Relaxed structures: Nb(110) on TiO2-ended BaTiO3(001) (cubic perovskite structure)

The metal film is strained to fit the substrate, and the learned potential PET-MAD placed it. DFT then relaxed the substrate's upper half and the film's two nearest planes, with the rest of the film rigid.

The substrate's slab alone (9 Ba, 27 O and 9 Ti atoms), relaxed in r2SCAN+rVV10:
45
Lattice="3.9824 3.9824 0 -7.9648 3.9824 0 0 0 30.1731" pbc="T T F"
Ba 0.006 0.007 5.522
O -1.995 1.987 5.5
O 1.987 1.987 5.5
Ba -3.976 3.989 5.522
Ba 0.006 3.989 5.522
O -1.995 5.97 5.5
Ti -1.978 2.006 7.386
O -0.008 1.987 7.413
Ti 2.004 2.006 7.386
O -5.978 3.974 7.413
O -1.995 3.974 7.413
O 1.987 3.974 7.413
O -3.99 5.969 7.413
Ti -1.978 5.988 7.386
O -0.008 5.969 7.413
Ba 0 0 9.457
O -1.991 1.991 9.457
O 1.991 1.991 9.457
Ba -3.982 3.982 9.457
Ba 0 3.982 9.457
O -1.991 5.974 9.457
Ti -2.059 1.922 11.41
O -3.931 2.019 11.436
O 0.05 2.019 11.436
O -5.946 4.034 11.436
O -1.964 4.034 11.436
O 2.019 4.035 11.436
Ti -6.041 5.904 11.412
Ti -2.059 5.904 11.412
O -3.932 6.002 11.436
O -1.967 2.016 13.448
O 2.015 2.016 13.444
O -1.967 5.997 13.444
Ba -3.998 3.968 13.523
Ba -0.014 3.968 13.521
Ba 3.968 3.968 13.523
Ti -2.065 1.92 15.318
Ti 1.915 1.919 15.32
Ti -2.066 5.896 15.319
O -3.883 2.051 15.444
O 0.1 2.053 15.445
O -5.914 4.087 15.444
O -1.933 4.085 15.443
O 2.052 4.082 15.445
O -3.878 6.035 15.444

The substrate's slab alone (9 Ba, 27 O and 9 Ti atoms), relaxed in r2SCAN+rVV10:
45
Lattice="3.9824 3.9824 0 -7.9648 3.9824 0 0 0 30.1731" pbc="T T F"
Ba 0.006 0.007 5.522
O -1.995 1.987 5.5
O 1.987 1.987 5.5
Ba -3.976 3.989 5.522
Ba 0.006 3.989 5.522
O -1.995 5.97 5.5
Ti -1.978 2.006 7.386
O -0.008 1.987 7.413
Ti 2.004 2.006 7.386
O -5.978 3.974 7.413
O -1.995 3.974 7.413
O 1.987 3.974 7.413
O -3.99 5.969 7.413
Ti -1.978 5.988 7.386
O -0.008 5.969 7.413
Ba 0 0 9.457
O -1.991 1.991 9.457
O 1.991 1.991 9.457
Ba -3.982 3.982 9.457
Ba 0 3.982 9.457
O -1.991 5.974 9.457
Ti -1.984 1.983 11.405
O -0.005 1.992 11.428
O -5.976 3.987 11.428
O -1.993 3.987 11.428
O 1.989 3.987 11.428
Ti -5.966 5.966 11.405
O -3.988 5.975 11.428
Ti -1.984 5.966 11.405
O -0.005 5.975 11.428
O -2.004 2.003 13.434
O 1.979 2.003 13.434
O -2.004 5.985 13.434
Ba -3.972 3.971 13.506
Ba 0.011 3.971 13.506
Ba -3.972 7.953 13.506
Ti -1.914 1.913 15.31
Ti -5.896 5.895 15.31
Ti -1.914 5.895 15.31
O -4.082 2.05 15.435
O -0.1 2.05 15.435
O -6.034 4.081 15.435
O -2.051 4.081 15.435
O 1.931 4.081 15.435
O -4.082 6.033 15.435

The strained film alone (24 Nb atoms), relaxed in r2SCAN+rVV10:
24
Lattice="3.9824 3.9824 0 -7.9648 3.9824 0 0 0 30.1731" pbc="T T F"
Nb -1.213 2.27 17.806
Nb -3.868 3.598 17.806
Nb 0.778 4.262 17.806
Nb -6.523 4.925 17.806
Nb -1.877 5.589 17.806
Nb -4.532 6.917 17.806
Nb -0.88 0.609 19.973
Nb -3.535 1.936 19.973
Nb 1.111 2.6 19.973
Nb -6.19 3.264 19.973
Nb -1.544 3.927 19.973
Nb -4.199 5.255 19.973
Nb -1.209 2.267 22.279
Nb -3.864 3.595 22.279
Nb 0.782 4.258 22.279
Nb -6.519 4.922 22.279
Nb -1.873 5.586 22.279
Nb -4.528 6.913 22.279
Nb -0.877 0.608 24.609
Nb -3.532 1.935 24.609
Nb 1.114 2.599 24.609
Nb -6.187 3.263 24.609
Nb -1.541 3.926 24.609
Nb -4.196 5.254 24.609
